Relaxed point defects in CaGaSnN3 (Cc)

Each is one defect in a periodic cell, named by the atoms that it adds and removes. Nearby atoms may have rearranged, and its site needn't be the most stable one. Unless it was free, the lattice is the bulk crystal's, which may come from another functional.

One interstitial Sn atom (Ca12Ga12N36Sn13, charge +2), loosely relaxed in r2SCAN:
73
Lattice="10.5965 0 0.0447 0.011 0 -10.8113 5.3038 9.141 -5.3833" pbc="T T T"
N 7.295 8.256 -14.172
N 13.836 8.28 -13.961
N 10.676 7.867 -13.687
Sn 8.789 7.12 -13.449
Ca 5.308 7.21 -13.434
Ga 12.434 7.112 -13.313
N 7.218 3.82 -11.478
N 12.644 6.93 -11.401
N 8.421 7.147 -11.412
N 3.221 3.936 -11.317
N 8.511 0.956 -11.199
N 5.362 1.225 -11.103
N 5.317 7.428 -10.963
Ca 10.604 7.956 -10.878
Ca 10.639 2.102 -10.754
Ca 5.312 5.056 -10.777
Sn 8.538 5.187 -10.849
Sn 3.513 1.973 -10.66
N 10.566 4.637 -10.743
Ga 7.02 8.288 -10.682
Ga 7.033 2.086 -10.617
Ga 12.498 5.197 -10.64
Sn 14.033 8.17 -10.621
N 8.195 5.436 -8.814
N 7.253 8.527 -8.752
N 7.309 2.291 -8.71
N 12.775 5.328 -8.714
N 3.243 2.12 -8.578
Sn 10.392 5.049 -8.563
N 10.601 7.449 -8.477
N 13.771 8.324 -8.55
N 10.716 1.643 -8.447
N 5.435 4.89 -8.346
Ca 5.31 7.243 -8.153
Ga 1.805 0.81 -8.045
Ca 5.392 1.08 -8.022
Sn 8.826 1.112 -7.978
Ga 7.113 4.043 -7.955
Sn 3.654 4.105 -8.022
Ga 12.466 7.063 -7.865
Sn 8.596 7.278 -7.917
Ca 11.692 3.2 -7.037
N 1.88 0.957 -6.059
N 7.335 3.863 -6.031
N 3.201 3.968 -5.961
N 8.51 0.967 -5.919
N 12.592 6.92 -5.95
N 8.526 6.983 -5.878
N 5.332 7.379 -5.724
N 5.343 1.213 -5.571
Ca 5.368 5.055 -5.4
Sn 3.485 2.002 -5.252
Ga 7.065 2.095 -5.252
Sn 8.858 4.985 -5.256
Ca 10.629 8.042 -5.286
Ga 7.02 8.165 -5.261
N 10.745 4.165 -5.151
Sn 14.096 8.131 -5.197
Ga 12.436 5.195 -5.087
Ca 10.482 1.782 -4.904
N 7.269 2.24 -3.324
N 3.232 2.147 -3.192
N 8.522 5.148 -3.181
N 12.708 5.355 -3.214
N 5.364 4.883 -2.963
Ca 5.344 0.975 -2.772
N 10.602 1.899 -2.6
Ga 7.026 4.005 -2.592
Sn 3.54 4.092 -2.561
Ca 10.688 4.26 -2.645
Ga 1.753 1.071 -2.457
Sn 8.711 1.111 -2.411
N 2.005 0.802 -0.574

One interstitial Sn atom (Ca12Ga12N36Sn13, charge +3, atomic moments summing to 0.7 μB), loosely relaxed in r2SCAN:
73
Lattice="10.5965 0 0.0447 0.011 0 -10.8113 5.3038 9.141 -5.3833" pbc="T T T"
N 7.295 8.262 -14.163
N 13.823 8.286 -13.96
N 10.664 7.847 -13.639
Sn 8.771 7.111 -13.421
Ca 5.298 7.226 -13.435
Ga 12.436 7.103 -13.314
N 7.216 3.81 -11.464
N 12.665 6.926 -11.399
N 8.407 7.122 -11.376
N 3.227 3.922 -11.325
N 8.517 0.968 -11.2
N 5.36 1.204 -11.1
N 5.317 7.444 -10.965
Ca 10.608 7.952 -10.899
Ca 10.641 2.096 -10.757
N 10.585 4.639 -10.765
Ca 5.301 5.068 -10.843
Sn 8.536 5.161 -10.829
Sn 3.515 1.961 -10.663
Ga 12.535 5.191 -10.682
Ga 7.014 8.296 -10.68
Ga 7.024 2.074 -10.609
Sn 14.04 8.187 -10.628
N 7.286 2.28 -8.701
Sn 10.505 5.123 -8.657
N 8.347 5.343 -8.727
N 12.729 5.3 -8.696
N 7.266 8.503 -8.75
N 3.24 2.129 -8.581
N 13.767 8.331 -8.558
N 10.609 7.356 -8.482
N 10.703 1.678 -8.435
N 5.454 4.921 -8.403
Ca 5.3 7.27 -8.142
Ga 1.8 0.815 -8.045
Ca 5.381 1.064 -8.013
Sn 8.811 1.116 -7.975
Sn 3.692 4.098 -8.024
Ga 7.102 4.022 -7.94
Sn 8.596 7.268 -7.893
Ga 12.49 7.091 -7.847
Ca 11.727 3.196 -7.054
N 1.877 0.966 -6.06
N 7.3 3.869 -6.017
N 3.21 3.973 -5.97
N 8.492 0.977 -5.918
N 12.601 6.94 -5.948
N 8.523 6.998 -5.862
N 5.331 7.382 -5.71
N 5.337 1.198 -5.561
Ca 5.351 5.068 -5.357
Sn 3.488 1.999 -5.253
N 10.718 4.224 -5.261
Ga 7.016 8.174 -5.254
Ga 7.045 2.096 -5.243
Sn 8.812 5.003 -5.243
Ca 10.631 8.029 -5.238
Sn 14.101 8.148 -5.192
Ga 12.437 5.21 -5.11
Ca 10.46 1.813 -4.94
N 7.255 2.239 -3.315
N 3.232 2.136 -3.196
N 8.511 5.143 -3.171
N 12.692 5.345 -3.23
N 5.355 4.893 -2.921
Ca 5.339 0.974 -2.763
Ca 10.677 4.26 -2.663
N 10.603 1.897 -2.635
Ga 7.017 4 -2.581
Sn 3.529 4.082 -2.573
Ga 1.75 1.063 -2.465
Sn 8.709 1.12 -2.413
N 1.995 0.805 -0.577

N in place of one Ca atom (Ca11Ga12N37Sn12, charge +1), loosely relaxed in r2SCAN:
72
Lattice="10.5965 0 0.0447 0.011 0 -10.8113 5.3038 9.141 -5.3833" pbc="T T T"
N 7.364 8.299 -14.114
N 13.882 8.159 -13.98
N 10.7 7.956 -13.703
Ca 5.397 7.132 -13.462
Sn 8.875 7.081 -13.373
Ga 12.353 7.019 -13.317
N 7.329 3.872 -11.419
N 12.647 6.957 -11.397
N 3.193 4.019 -11.348
N 8.531 7.054 -11.32
N 5.389 7.338 -11.022
N 5.298 1.364 -10.937
N 10.66 4.493 -10.826
Ca 5.33 4.965 -10.778
Sn 3.38 2.067 -10.711
Ga 7.072 2.119 -10.663
Ca 10.658 8.063 -10.743
Sn 8.749 5.106 -10.625
Ga 12.413 5.213 -10.595
Sn 14.133 8.086 -10.579
Ga 7.085 8.171 -10.619
N 10.65 1.734 -10.063
N 10.683 1.549 -8.927
N 7.324 2.303 -8.721
N 12.665 5.352 -8.675
N 7.341 8.356 -8.705
N 3.133 2.213 -8.632
N 8.495 5.219 -8.564
N 13.86 8.241 -8.534
Ca 10.66 4.213 -8.299
N 5.363 4.793 -8.315
N 10.682 7.915 -8.267
Ca 5.268 1.194 -8.165
Ca 5.381 7.169 -8.08
Ga 2.147 0.814 -7.888
Sn 8.447 0.899 -7.903
Sn 3.478 4.145 -7.903
Ga 7.09 4.06 -7.876
Ga 12.396 7.093 -7.874
Sn 8.81 7.171 -7.907
N 1.984 0.833 -6.024
N 7.343 3.849 -5.974
N 12.623 6.876 -5.954
N 8.578 0.934 -5.889
N 3.241 3.971 -5.851
N 10.685 4.294 -5.848
N 8.568 7.008 -5.843
N 5.368 1.291 -5.682
N 5.388 7.32 -5.612
Ca 5.372 4.99 -5.352
Ca 10.681 8.118 -5.369
Ca 10.643 2.018 -5.265
Sn 8.868 5.024 -5.26
Sn 14.122 8.083 -5.259
Sn 3.504 2.017 -5.222
Ga 7.068 2.11 -5.194
Ga 12.329 5.109 -5.217
Ga 7.083 8.163 -5.241
N 7.333 2.229 -3.287
N 12.504 5.251 -3.269
N 3.219 2.127 -3.172
N 8.639 5.114 -3.174
N 10.66 1.726 -3.005
N 5.373 4.807 -2.915
Ca 5.353 1.122 -2.595
Sn 3.468 4.115 -2.596
Ga 1.732 0.962 -2.512
Sn 8.824 1.058 -2.466
Ga 7.115 4.003 -2.538
Ca 10.679 3.964 -2.301
N 2.01 0.76 -0.621
N 8.345 0.836 -0.489

N in place of one Ca atom (Ca11Ga12N37Sn12, charge +3), loosely relaxed in r2SCAN:
72
Lattice="10.5965 0 0.0447 0.011 0 -10.8113 5.3038 9.141 -5.3833" pbc="T T T"
N 7.353 8.304 -14.124
N 13.878 8.153 -13.994
N 10.711 7.97 -13.695
Ca 5.393 7.134 -13.507
Sn 8.879 7.123 -13.413
Ga 12.369 7.044 -13.348
N 7.38 3.83 -11.466
N 3.117 3.959 -11.405
N 12.635 6.963 -11.401
N 8.601 7.073 -11.324
N 5.306 1.41 -10.995
N 5.4 7.291 -11.046
Ca 5.292 4.876 -10.89
Ca 10.686 8.158 -10.758
Sn 3.367 2.005 -10.723
Ga 7.085 2.071 -10.662
Sn 8.443 5.221 -10.558
Sn 14.171 8.139 -10.611
Ga 7.059 8.205 -10.634
N 10.601 3.162 -10.528
Ga 12.811 5.339 -10.529
N 10.603 2.361 -9.688
N 10.614 1.674 -8.686
N 3.14 2.206 -8.656
N 7.332 2.311 -8.746
N 12.629 5.333 -8.683
N 7.324 8.347 -8.735
N 8.543 5.233 -8.551
N 13.872 8.237 -8.57
N 5.366 4.776 -8.404
N 10.69 7.921 -8.302
Ca 5.286 1.209 -8.16
Ca 5.379 7.146 -8.089
Sn 8.534 0.927 -7.985
Ca 10.658 4.332 -7.961
Ga 2.06 0.851 -7.946
Ga 7.067 4.023 -7.883
Sn 3.5 4.11 -7.914
Ga 12.407 7.141 -7.883
Sn 8.812 7.252 -7.883
N 1.984 0.821 -6.063
N 8.578 0.938 -5.952
N 7.35 3.868 -5.993
N 12.627 6.881 -5.977
N 3.215 3.977 -5.874
N 8.579 7.031 -5.836
N 5.372 1.343 -5.699
N 10.67 4.296 -5.67
N 5.389 7.285 -5.616
Ca 10.704 8.153 -5.368
Sn 3.489 2.01 -5.255
Ca 10.637 1.99 -5.295
Ca 5.359 4.969 -5.342
Sn 14.139 8.086 -5.269
Ga 7.057 8.185 -5.253
Ga 7.094 2.111 -5.227
Sn 8.829 5.062 -5.233
Ga 12.346 5.144 -5.194
N 7.362 2.239 -3.32
N 12.503 5.262 -3.255
N 3.207 2.117 -3.209
N 8.621 5.144 -3.157
N 10.658 1.734 -3.024
N 5.365 4.789 -2.87
Sn 3.453 4.089 -2.652
Ca 5.363 1.154 -2.631
Ga 7.117 3.999 -2.596
Ga 1.73 0.959 -2.526
Sn 8.828 1.053 -2.475
Ca 10.65 3.964 -2.496
N 2.015 0.737 -0.664
N 8.371 0.836 -0.499

N in place of one Ca atom (Ca11Ga12N37Sn12, charge -1), loosely relaxed in r2SCAN:
72
Lattice="10.5965 0 0.0447 0.011 0 -10.8113 5.3038 9.141 -5.3833" pbc="T T T"
N 7.328 8.384 -14.138
N 13.841 8.228 -13.978
N 10.661 7.975 -13.746
Ca 5.367 7.241 -13.49
Sn 8.809 7.179 -13.37
Ga 12.341 7.114 -13.347
N 7.445 3.913 -11.389
N 12.557 6.978 -11.397
N 3.181 4.045 -11.317
N 8.517 7.042 -11.322
N 5.347 7.382 -11.042
N 5.319 1.499 -10.948
N 10.961 2.655 -10.783
Ca 5.454 5.003 -10.812
Sn 9.05 5.084 -10.711
Ca 10.589 8.158 -10.74
Sn 3.394 2.068 -10.648
Ga 7.101 2.164 -10.623
Ga 12.562 5.306 -10.552
Sn 14.079 8.135 -10.616
Ga 7.098 8.174 -10.637
N 10.524 1.656 -10.523
N 7.344 2.277 -8.698
N 12.554 5.321 -8.662
N 7.326 8.325 -8.73
N 3.149 2.206 -8.59
N 8.594 5.187 -8.611
N 13.823 8.206 -8.565
N 5.372 4.853 -8.345
N 10.654 7.976 -8.27
Ca 5.321 1.194 -8.112
Ca 5.354 7.223 -8.093
Ga 7.127 4.049 -7.954
Ca 10.634 4.05 -7.973
Ga 1.773 0.97 -7.903
Sn 8.773 1.044 -7.928
Sn 3.49 4.146 -7.943
Ga 12.342 7.12 -7.876
Sn 8.8 7.153 -7.941
N 10.644 1.758 -7.85
N 2.097 0.788 -5.999
N 7.331 3.874 -6.02
N 12.558 6.894 -5.955
N 8.429 0.907 -5.875
N 3.242 4.034 -5.882
N 8.554 6.986 -5.875
N 5.345 1.359 -5.649
N 5.356 7.374 -5.631
N 10.677 4.243 -5.511
Ca 10.629 1.857 -5.414
Ca 5.383 5.031 -5.366
Ca 10.618 8.231 -5.409
Ga 7.09 8.2 -5.251
Sn 3.479 2.059 -5.244
Ga 7.062 2.124 -5.218
Sn 8.813 5.049 -5.245
Ga 12.35 5.155 -5.183
Sn 14.065 8.116 -5.241
N 7.329 2.295 -3.306
N 3.197 2.208 -3.197
N 8.57 5.2 -3.184
N 12.554 5.32 -3.241
N 10.655 1.679 -3.009
N 5.385 4.865 -2.868
Ca 10.637 4.004 -2.762
Ga 1.779 0.951 -2.553
Ca 5.334 1.195 -2.568
Sn 3.482 4.16 -2.57
Sn 8.777 1.045 -2.526
Ga 7.136 4.042 -2.493
N 2.382 0.611 -0.787
N 8.122 0.751 -0.625

N in place of one Ca atom (Ca11Ga12N37Sn12, charge -3), loosely relaxed in r2SCAN:
72
Lattice="10.5965 0 0.0447 0.011 0 -10.8113 5.3038 9.141 -5.3833" pbc="T T T"
N 7.371 8.278 -14.124
N 13.81 8.17 -13.98
N 10.651 7.966 -13.785
Ca 5.352 7.252 -13.465
Sn 8.869 7.056 -13.405
Ga 12.311 7.084 -13.343
N 7.388 3.836 -11.436
N 12.538 7.075 -11.393
N 3.352 4.242 -11.337
N 8.606 6.959 -11.326
N 5.37 7.334 -11.006
N 11.233 2.956 -10.918
N 10.86 4.444 -10.939
N 5.111 1.585 -10.821
Sn 2.865 2.283 -10.689
Ca 5.442 4.944 -10.695
Sn 8.856 5.007 -10.669
Ca 10.598 8.225 -10.719
Ga 6.966 2.108 -10.614
Ga 12.525 5.352 -10.607
Ga 7.134 8.118 -10.628
Sn 14.093 8.142 -10.592
N 7.301 2.245 -8.694
N 12.639 5.359 -8.675
N 7.377 8.237 -8.731
N 3.002 2.264 -8.578
Ca 10.833 3.685 -8.561
N 8.625 5.093 -8.602
N 13.794 8.194 -8.542
Ca 5.172 1.233 -8.27
N 5.407 4.844 -8.229
N 10.639 7.978 -8.229
Ca 5.341 7.248 -8.089
Ga 1.791 0.871 -7.898
Sn 8.705 0.982 -7.933
N 10.619 1.496 -7.869
Ga 7.151 3.989 -7.885
Sn 3.48 4.166 -7.895
Sn 8.831 7.06 -7.9
Ga 12.327 7.085 -7.85
N 2.139 0.723 -5.991
N 7.369 3.825 -5.965
N 8.431 0.91 -5.862
N 12.517 6.898 -5.923
N 3.273 4.045 -5.832
N 10.749 4.198 -5.757
N 8.536 6.871 -5.844
N 5.32 1.387 -5.75
N 5.337 7.382 -5.64
Ca 10.643 1.87 -5.495
Ca 5.434 5.039 -5.415
Ca 10.525 8.266 -5.408
Sn 3.477 2.061 -5.23
Ga 7.029 2.077 -5.198
Sn 8.939 4.925 -5.244
Ga 12.314 5.124 -5.188
Ga 7.096 8.146 -5.248
Sn 14.038 8.105 -5.233
N 7.217 2.201 -3.266
N 3.137 2.227 -3.185
N 8.699 5.047 -3.151
N 12.508 5.284 -3.238
N 10.622 1.47 -3.133
N 5.429 4.884 -2.974
Ga 7.129 3.999 -2.555
Sn 3.517 4.21 -2.587
Ga 1.745 0.871 -2.544
Sn 8.741 1.02 -2.488
Ca 5.176 1.2 -2.38
Ca 10.808 3.72 -2.359
N 2.448 0.514 -0.814
N 8.101 0.76 -0.571

N in place of one Ca atom (Ca11Ga12N37Sn12, charge +2, atomic moments summing to 0.6 μB), loosely relaxed in r2SCAN:
72
Lattice="10.5965 0 0.0447 0.011 0 -10.8113 5.3038 9.141 -5.3833" pbc="T T T"
N 7.349 8.313 -14.134
N 13.859 8.155 -13.996
N 10.694 7.966 -13.709
Ca 5.383 7.162 -13.499
Ga 12.349 7.045 -13.35
Sn 8.857 7.122 -13.399
N 7.387 3.858 -11.449
N 3.175 3.989 -11.389
N 12.612 6.978 -11.401
N 8.515 7.094 -11.341
N 5.321 1.394 -10.988
N 5.359 7.338 -11.045
Ca 5.392 4.947 -10.842
Ca 10.63 8.133 -10.766
Sn 3.397 2.026 -10.72
Ga 7.092 2.101 -10.672
Sn 8.744 5.154 -10.66
N 10.745 2.914 -10.558
Ga 7.05 8.2 -10.638
Sn 14.133 8.157 -10.61
Ga 12.78 5.342 -10.532
N 10.693 2.212 -9.643
N 3.141 2.214 -8.655
N 7.331 2.312 -8.746
N 12.607 5.332 -8.677
N 7.306 8.362 -8.734
N 10.637 1.623 -8.57
N 8.515 5.238 -8.601
N 13.845 8.242 -8.564
N 5.351 4.801 -8.37
N 10.663 7.922 -8.299
Ca 5.288 1.204 -8.161
Ca 5.362 7.172 -8.089
Sn 8.526 0.928 -7.975
Ca 10.616 4.3 -8.022
Ga 2.047 0.853 -7.929
Sn 3.489 4.119 -7.91
Ga 7.084 4.052 -7.917
Ga 12.377 7.138 -7.88
Sn 8.78 7.216 -7.916
N 1.971 0.841 -6.049
N 7.346 3.868 -6.01
N 12.608 6.882 -5.97
N 8.556 0.955 -5.945
N 3.215 3.988 -5.864
N 8.556 7.013 -5.858
N 5.358 1.334 -5.693
N 10.667 4.305 -5.726
N 5.38 7.31 -5.622
Ca 5.368 4.986 -5.365
Ca 10.663 8.142 -5.379
Ca 10.625 2.006 -5.292
Sn 14.121 8.09 -5.272
Ga 7.067 8.188 -5.26
Sn 3.481 2.02 -5.248
Ga 7.076 2.121 -5.229
Sn 8.829 5.053 -5.242
Ga 12.329 5.137 -5.192
N 7.348 2.241 -3.32
N 3.21 2.14 -3.202
N 8.63 5.137 -3.168
N 12.492 5.253 -3.246
N 10.653 1.753 -3.008
N 5.38 4.82 -2.897
Ca 5.35 1.148 -2.628
Ga 7.122 4.002 -2.568
Sn 3.476 4.111 -2.641
Ga 1.736 0.971 -2.526
Sn 8.82 1.061 -2.474
Ca 10.646 3.97 -2.4
N 2.077 0.729 -0.677
N 8.378 0.844 -0.496

N in place of one Ca atom (Ca11Ga12N37Sn12, charge +4, atomic moments summing to 0.7 μB), loosely relaxed in r2SCAN:
72
Lattice="10.5965 0 0.0447 0.011 0 -10.8113 5.3038 9.141 -5.3833" pbc="T T T"
N 7.347 8.307 -14.122
N 13.879 8.148 -13.991
N 10.712 7.966 -13.688
Ca 5.383 7.137 -13.473
Sn 8.878 7.128 -13.401
Ga 12.373 7.041 -13.343
N 7.359 3.83 -11.466
N 3.095 3.96 -11.412
N 12.648 6.96 -11.4
N 8.597 7.073 -11.316
N 5.3 1.376 -11.021
N 5.402 7.304 -11.026
Ca 5.282 4.912 -10.899
Ca 10.693 8.147 -10.76
Sn 3.424 2.064 -10.688
Ga 7.084 2.071 -10.659
Sn 8.425 5.218 -10.56
Ga 7.063 8.205 -10.635
Sn 14.169 8.153 -10.612
N 10.607 3.133 -10.538
Ga 12.798 5.341 -10.521
N 10.603 2.348 -9.684
N 10.616 1.657 -8.687
N 7.318 2.304 -8.745
N 12.618 5.331 -8.679
N 7.328 8.345 -8.727
N 3.13 2.205 -8.648
N 8.541 5.226 -8.554
N 13.873 8.243 -8.571
N 5.354 4.769 -8.421
N 10.697 7.922 -8.307
Ca 5.292 1.195 -8.126
Ca 5.375 7.139 -8.1
Sn 8.531 0.924 -7.987
Ca 10.653 4.32 -7.955
Ga 2.051 0.849 -7.935
Ga 7.055 4.021 -7.889
Sn 3.493 4.122 -7.907
Ga 12.41 7.14 -7.885
Sn 8.83 7.238 -7.908
N 1.986 0.824 -6.055
N 8.587 0.951 -5.955
N 7.334 3.887 -5.997
N 12.64 6.868 -5.985
N 3.208 3.968 -5.869
N 8.584 7.059 -5.85
N 5.385 1.339 -5.679
N 10.655 4.311 -5.663
N 5.379 7.302 -5.633
Ca 10.724 8.133 -5.363
Sn 3.502 2.007 -5.257
Ca 10.635 2.003 -5.283
Ca 5.345 4.976 -5.334
Sn 14.123 8.085 -5.262
Ga 7.109 2.123 -5.232
Sn 8.815 5.073 -5.235
Ga 12.341 5.142 -5.192
Ga 7.05 8.098 -5.222
N 7.39 2.256 -3.327
N 12.496 5.26 -3.255
N 3.226 2.106 -3.205
N 8.596 5.163 -3.164
N 10.665 1.749 -2.985
N 5.352 4.793 -2.865
Ca 5.392 1.15 -2.666
Sn 3.444 4.088 -2.659
Ga 1.739 0.971 -2.621
Ga 7.106 4.006 -2.596
Sn 8.825 1.05 -2.467
Ca 10.628 3.997 -2.509
N 2.094 0.694 -0.704
N 8.373 0.841 -0.489

N in place of one Ca atom (Ca11Ga12N37Sn12, charge -2, atomic moments summing to 0.7 μB), loosely relaxed in r2SCAN:
72
Lattice="10.5965 0 0.0447 0.011 0 -10.8113 5.3038 9.141 -5.3833" pbc="T T T"
N 7.315 8.36 -14.139
N 13.795 8.189 -13.96
N 10.63 7.903 -13.701
Ca 5.341 7.248 -13.463
Sn 8.761 7.123 -13.366
Ga 12.318 7.047 -13.308
N 11.326 2.856 -11.401
N 7.331 3.866 -11.415
N 12.536 6.9 -11.356
N 3.421 4.054 -11.277
N 8.383 7.056 -11.337
N 5.29 7.426 -11.017
N 5.333 1.34 -10.94
Sn 8.905 5.074 -10.756
Ca 10.534 8.068 -10.753
Sn 3.423 2.046 -10.679
Ca 5.49 5.081 -10.719
Ga 7.078 2.117 -10.626
N 11.137 3.747 -10.603
Sn 14.01 8.139 -10.593
Ga 7.031 8.232 -10.633
Ga 12.63 5.195 -10.521
N 7.278 2.256 -8.695
N 7.317 8.329 -8.729
N 3.172 2.188 -8.613
N 8.546 5.162 -8.635
N 12.621 5.328 -8.618
N 13.762 8.231 -8.532
N 5.377 4.879 -8.267
N 10.623 7.898 -8.271
Ca 5.298 1.119 -8.106
Ca 10.645 4.025 -8.122
Ca 5.319 7.271 -8.083
Sn 8.744 1.032 -7.981
N 10.622 1.73 -7.971
Ga 1.764 0.971 -7.95
Ga 7.11 4.022 -7.932
Sn 3.506 4.119 -7.917
Sn 8.753 7.114 -7.937
Ga 12.332 7.089 -7.845
N 2.055 0.829 -6.024
N 7.318 3.825 -6.003
N 8.395 0.891 -5.92
N 3.249 4.021 -5.854
N 8.487 6.93 -5.876
N 12.544 6.907 -5.914
N 5.314 1.289 -5.628
N 10.676 4.258 -5.604
N 5.332 7.379 -5.637
Ca 10.582 1.882 -5.507
Ca 5.388 5.045 -5.399
Ca 10.546 8.117 -5.365
Sn 3.464 2.045 -5.223
Ga 7.033 2.075 -5.211
Sn 8.809 4.998 -5.246
Ga 12.339 5.135 -5.17
Sn 14.06 8.126 -5.218
Ga 7.055 8.193 -5.245
N 7.292 2.242 -3.286
N 10.635 1.58 -3.163
N 3.205 2.185 -3.167
N 8.549 5.141 -3.185
N 12.523 5.256 -3.213
N 5.374 4.888 -2.954
Ca 10.615 3.912 -2.659
Ca 5.304 1.105 -2.577
Ga 1.742 0.956 -2.54
Sn 8.794 1.055 -2.486
Ga 7.069 4.011 -2.52
Sn 3.506 4.145 -2.547
N 2.353 0.591 -0.779
N 8.36 0.864 -0.503

N in place of one Ga atom (Ca12Ga11N37Sn12, charge +2), loosely relaxed in r2SCAN:
72
Lattice="10.5965 0 0.0447 0.011 0 -10.8113 5.3038 9.141 -5.3833" pbc="T T T"
N 7.317 8.346 -14.111
N 13.786 8.163 -13.91
Ca 5.352 7.126 -13.539
N 10.673 7.856 -13.539
Ga 12.347 6.972 -13.32
Sn 8.754 7.136 -13.334
N 7.57 3.782 -11.421
N 8.493 7.039 -11.269
N 8.662 0.902 -11.21
N 3.451 3.854 -11.241
N 12.501 6.605 -11.101
N 5.336 7.321 -11.068
N 5.479 1.162 -11.004
Ca 5.451 4.954 -10.845
Ca 10.574 8.174 -10.83
Sn 3.572 1.907 -10.723
Ca 10.76 2.076 -10.735
N 11.052 4.797 -10.725
Ga 7.167 2.029 -10.602
Sn 8.781 5.153 -10.558
Ga 7.022 8.196 -10.616
Sn 14.106 8.03 -10.532
N 12.008 5.61 -10.298
N 12.474 5.492 -9.003
N 3.201 2.095 -8.667
N 7.331 2.242 -8.685
N 7.269 8.341 -8.7
N 8.574 5.186 -8.522
N 13.877 8.238 -8.493
N 5.369 4.825 -8.387
N 10.633 7.937 -8.4
N 10.632 1.807 -8.291
Sn 3.48 4.08 -8.231
Ca 5.349 1.118 -8.089
Ga 1.751 0.96 -7.956
Ca 5.369 7.144 -7.982
Sn 8.775 1.003 -7.934
Ga 7.085 3.988 -7.919
Ca 10.686 4.141 -7.915
Sn 8.787 7.203 -7.928
Ga 12.332 7.224 -7.911
N 3.114 3.991 -6.147
N 1.956 0.799 -6.03
N 7.316 3.829 -5.999
N 12.588 6.895 -6.028
N 8.427 0.792 -5.879
N 8.54 7.031 -5.875
N 5.307 1.357 -5.647
N 10.645 4.31 -5.489
N 5.358 7.264 -5.532
Ca 5.27 4.894 -5.373
Ca 10.569 1.927 -5.322
Sn 3.41 2.062 -5.333
Ga 7.056 2.066 -5.213
Sn 8.751 5.066 -5.242
Ga 12.394 5.132 -5.238
Ca 10.647 8.011 -5.249
Sn 14.093 8.056 -5.196
Ga 7.059 8.164 -5.222
N 3.187 2.16 -3.265
N 7.346 2.226 -3.293
N 12.712 5.282 -3.298
N 8.556 5.189 -3.175
N 5.415 4.77 -2.895
N 10.667 1.854 -2.837
Ca 10.696 4.188 -2.79
Ca 5.326 1.15 -2.687
Ga 1.774 0.983 -2.559
Sn 8.819 1.074 -2.472
Ga 7.143 3.993 -2.536
Sn 3.528 4.052 -2.455
N 2 0.775 -0.633

N in place of one Ga atom (Ca12Ga11N37Sn12, charge -2), loosely relaxed in r2SCAN:
72
Lattice="10.5965 0 0.0447 0.011 0 -10.8113 5.3038 9.141 -5.3833" pbc="T T T"
N 7.338 8.256 -14.065
N 13.825 8.259 -13.986
N 10.677 7.805 -13.711
Ca 5.332 7.16 -13.497
Ga 12.409 7.056 -13.378
Sn 8.822 7.057 -13.312
Ca 10.848 4.166 -12.959
N 3.333 3.848 -11.366
N 7.033 3.845 -11.387
N 12.733 7.068 -11.429
N 8.523 0.923 -11.278
N 8.545 6.944 -11.247
N 5.386 7.35 -11.02
N 5.416 1.118 -10.855
N 10.231 3.82 -10.789
N 12.037 6.055 -10.79
Ca 10.702 1.709 -10.637
Sn 3.542 1.968 -10.635
Ga 7.074 2.077 -10.591
Sn 8.609 4.928 -10.614
Ca 5.178 5.004 -10.621
Ga 7.113 8.14 -10.604
Ca 10.58 8.052 -10.614
Sn 14.211 8.247 -10.555
N 11.938 6.001 -9.527
N 7.357 2.27 -8.667
N 7.298 8.315 -8.676
N 3.31 2.038 -8.565
N 8.48 5.201 -8.544
N 13.906 8.335 -8.511
Ca 10.717 4.159 -8.428
N 10.745 1.717 -8.211
N 5.344 4.807 -8.176
Ca 5.402 1.034 -8.119
N 10.591 8.021 -8.114
Sn 3.331 4.129 -8.002
Ca 5.356 7.16 -8.013
Ga 12.37 7.241 -7.981
Ga 1.871 0.898 -7.911
Sn 8.836 1.082 -7.918
Ga 7.08 4.015 -7.855
Sn 8.757 7.121 -7.873
N 12.677 6.838 -6.087
N 2.089 0.742 -5.988
N 7.334 3.837 -5.931
N 3.245 3.893 -5.864
N 8.638 1.024 -5.843
N 10.701 4.411 -5.831
N 8.509 6.93 -5.817
N 5.441 1.208 -5.646
N 5.361 7.404 -5.594
Ca 5.32 4.996 -5.484
Ca 10.79 2.102 -5.417
Ca 10.643 7.94 -5.377
Sn 3.572 1.961 -5.266
Ga 7.102 2.08 -5.185
Sn 8.859 4.973 -5.184
Ga 12.401 5.08 -5.223
Ga 7.119 8.13 -5.184
Sn 14.063 8.101 -5.247
N 7.312 2.25 -3.259
N 12.653 5.292 -3.292
N 3.294 2.085 -3.213
N 5.383 4.85 -3.068
N 8.649 5.066 -3.09
N 10.75 1.853 -2.914
Sn 3.547 4.062 -2.566
Ga 1.836 0.959 -2.539
Ca 5.367 1.171 -2.482
Sn 8.869 1.179 -2.498
Ga 7.044 4.032 -2.517
N 2.116 0.709 -0.627
